Relaxed structures: I41/amd Sn(101) on P4/mmm TaRu(110)

3 cells of Sn(101) on 4 of TaRu(110), with [10-1] along [001]; the film is strained by +1.6% and −1.7% in the plane and +0.4% along its normal. The learned potential PET-MAD placed the film on the substrate, for up to three pairs of terminations. DFT then relaxed up to 6 Å on each side of the interface, with the rest of the substrate held and the rest of the film rigid, and the same atoms of each slab alone.

The interface (Ru24Sn30Ta24), relaxed in r2SCAN+rVV10:
78
Lattice="-6.7563 0 0 -3.3781 -8.6036 0 0 0 38.4" pbc="T T F"
Ta -6.749 -6.452 6.788
Ta -3.371 -6.452 6.788
Ta -6.749 -2.15 6.788
Ta -3.371 -2.15 6.788
Ru -8.435 -4.303 6.986
Ru -5.057 -4.303 6.986
Ru -5.057 -0.001 6.986
Ru -1.679 -0.001 6.986
Ta -6.756 -4.302 8.952
Ta -3.378 -4.302 8.952
Ta -3.378 0 8.952
Ta 0 0 8.952
Ru -8.452 -6.454 9.07
Ru -5.074 -6.454 9.07
Ru -5.074 -2.152 9.07
Ru -1.696 -2.152 9.07
Ta -6.756 -6.453 11.175
Ta -3.378 -6.453 11.175
Ru -5.068 -4.301 11.183
Ru -1.69 -4.301 11.183
Ta -6.756 -2.152 11.175
Ta -3.378 -2.152 11.175
Ru -5.068 0.001 11.183
Ru -1.69 0.001 11.183
Ru -5.228 -6.456 13.312
Ru -8.287 -6.449 13.306
Ta -6.757 -4.24 13.31
Ru -5.112 -2.15 13.33
Ru -1.647 -2.149 13.326
Ta -3.38 -0.087 13.309
Ta -3.381 -8.476 13.441
Ta -3.38 -4.407 13.43
Ta -6.764 -6.461 15.459
Ta -3.368 -6.438 15.473
Ru -8.257 -4.281 15.482
Ru -5.273 -4.282 15.494
Ta -3.39 -2.318 15.503
Ta -6.764 -1.994 15.541
Ru -4.886 -0.018 15.48
Ru -1.878 -0.023 15.49
Ta -3.396 -8.412 17.507
Ta -3.404 -4.48 17.49
Ru -5.284 -6.463 17.579
Ru -8.219 -6.445 17.56
Ru -1.719 -2.173 17.581
Ru -5.073 -2.135 17.579
Ta -3.364 -0.064 17.739
Ta -6.743 -4.241 17.751
Sn -3.416 -6.441 19.732
Sn -6.74 -6.445 19.941
Sn -1.871 -3.719 19.942
Sn -5.216 -0.561 19.943
Sn -5 -3.595 20.005
Sn -1.618 -0.695 19.991
Sn -4.848 -6.477 22.442
Sn -8.107 -3.694 22.784
Sn -4.721 -0.677 22.79
Sn -5.22 -3.588 23.068
Sn -1.825 -0.753 23.054
Sn -8.784 -6.473 23.446
Sn -6.422 -6.458 25.32
Sn -3.044 -3.59 25.32
Sn -6.422 -0.723 25.32
Sn -3.502 -6.458 26.138
Sn -6.88 -3.59 26.138
Sn -3.502 -0.723 26.138
Sn -7.964 -6.46 28.124
Sn -4.586 -3.592 28.124
Sn -1.208 -0.724 28.124
Sn -5.042 -6.457 28.967
Sn -1.664 -3.589 28.967
Sn -5.042 -0.721 28.967
Sn -2.622 -6.463 30.871
Sn -6 -3.595 30.871
Sn -2.622 -0.728 30.871
Sn -6.519 -6.461 31.648
Sn -3.141 -3.593 31.648
Sn -6.519 -0.726 31.648

The strained slab of I41/amd Sn(101) alone (Sn30), relaxed in r2SCAN+rVV10:
30
Lattice="-6.7563 0 0 -3.3781 -8.6036 0 0 0 25.6" pbc="T T F"
Sn -6.798 -3.631 6.88
Sn -3.306 -6.471 7.244
Sn -3.275 -0.77 7.291
Sn -0.387 -0.784 7.64
Sn -7.174 -6.475 7.676
Sn -3.975 -3.621 7.739
Sn -1.559 -3.588 9.551
Sn -5.027 -6.472 9.742
Sn -5.043 -0.715 9.755
Sn -8.776 -6.415 10.4
Sn -2.009 -0.747 10.405
Sn -5.385 -3.589 10.467
Sn -6.501 -6.447 12.445
Sn -3.123 -3.579 12.445
Sn -6.501 -0.711 12.445
Sn -3.581 -6.447 13.264
Sn -6.959 -3.579 13.264
Sn -3.581 -0.711 13.264
Sn -8.043 -6.448 15.25
Sn -4.665 -3.58 15.25
Sn -1.287 -0.713 15.25
Sn -5.122 -6.446 16.092
Sn -1.743 -3.578 16.092
Sn -5.121 -0.71 16.092
Sn -2.701 -6.452 17.997
Sn -6.079 -3.584 17.997
Sn -2.701 -0.716 17.997
Sn -6.598 -6.45 18.773
Sn -3.22 -3.582 18.773
Sn -6.598 -0.714 18.773
